Relaxed structures: Fd-3m Ge(111) on P63/mmc InSe(0001)

1 cell of Ge(111) on 1 of InSe(0001), with [01-1] along [11-20]; the film is strained by +0.6% and +0.6% in the plane and −0.2% along its normal. The learned potential PET-MAD placed the film on the substrate, for up to three pairs of terminations. DFT then relaxed up to 6 Å on each side of the interface, with the rest of the substrate held and the rest of the film rigid, and the same atoms of each slab alone.

The strained slab of Fd-3m Ge(111) alone (Ge14H), relaxed in r2SCAN+rVV10:
15
Lattice="4.0256 0 0 -2.0128 3.4863 0 0 0 35.84" pbc="T T F"
Ge 1.956 3.444 7.062
Ge 1.952 1.122 7.782
Ge 1.941 1.126 10.272
Ge -0.075 2.29 11.07
Ge -0.066 2.284 13.536
Ge 1.947 3.446 14.343
Ge 1.947 3.446 16.795
Ge 1.947 1.122 17.602
Ge 1.947 1.122 20.054
Ge -0.066 2.284 20.861
Ge -0.063 2.29 23.311
Ge 1.949 3.453 24.122
Ge 1.949 3.453 26.568
Ge 1.949 1.13 27.336
H 1.951 1.13 28.879
